Crystal record: NbNiB4 (Cmmm)

NbNiB4 was built from ZrNiB4 (Cmmm; itself a constructed crystal) by replacing Zr by Nb.

How was it computed?
PBEsol: plane-wave DFT (our DFT code), gave the structure
PET-OMat-S: machine-learned potential, relaxed for itself

Computing times, on virtual CPUs of a shared AMD EPYC server
Method | k-points | One run
PBEsol (our DFT code) | 6×6×10 | 25 s on 1 CPU
r2SCAN (our DFT code) | 6×6×10 | 56 s on 1 CPU
TM (VASP) | 6×6×10 | not given
HSE06 (our DFT code) | 6×6×10 | 80 s on 4 CPUs
HISS (our DFT code) | 6×6×10 | 69 s on 4 CPUs
PET-OMat-S | n/a | under 1 s on 1 CPU
One run is the wall time to compute the 12-atom cell from scratch, at fixed geometry with those k-points, plus any analysis of its bands, orbitals and charges, which differs between methods.

The properties listed below are for a state with no moment on Ni. The resistivity is only the part that phonons cause in a perfect, ordered crystal, by the Boltzmann equation with harmonic phonons and no thermal expansion. In tests, half of 74 compounds measured 1.1 to 2 times r2SCAN's value, or 1.2 to 2.1 times PBEsol's, in part from their defects. A quarter measured more, carbides often several times as much, and a few about a third less than was computed. With a mean free path under about 3 nm a real metal's resistivity begins to saturate. That is left out, and may be why PBEsol puts titanium's and vanadium's about 25% high. The mean over directions is the inverse of the mean conductivity, and is near a polycrystal's value.

What does the calculation predict?
Property | PBEsol | PET-OMat-S
Formation energy (eV/atom) | −0.367 | −0.301
Volume per atom (Å³) | 8.32 | 8.56
Resistivity from phonons at 300 K (mean over directions), in μΩ cm | 52.0 | n/a
Bulk modulus (GPa) | 277 | n/a

It has no band gap in PBEsol, and the states at the Fermi level are mainly Nb d, Ni d and B p. It has none in HSE06 or HISS either.

What is known of its stability?
At 0 K, PBEsol finds no imaginary vibration in a supercell of 192 atoms, though r2SCAN in our DFT code finds an imaginary vibration in a supercell of 192 atoms, which may only come from too few k-points.

Where are the atoms?
data_NbNiB4
_symmetry_space_group_name_H-M 'Cmmm'
_symmetry_Int_Tables_number 65
_cell_length_a 7.072
_cell_length_b 9.014
_cell_length_c 3.134
_cell_angle_alpha 90
_cell_angle_beta 90
_cell_angle_gamma 90
loop_
_atom_site_label
_atom_site_fract_x
_atom_site_fract_y
_atom_site_fract_z
B1 0.1201 0 0.5
B2 0 0.4024 0.5
B3 0.2749 0.1601 0.5
Ni1 0.3187 0 0
Nb1 0 0.1945 0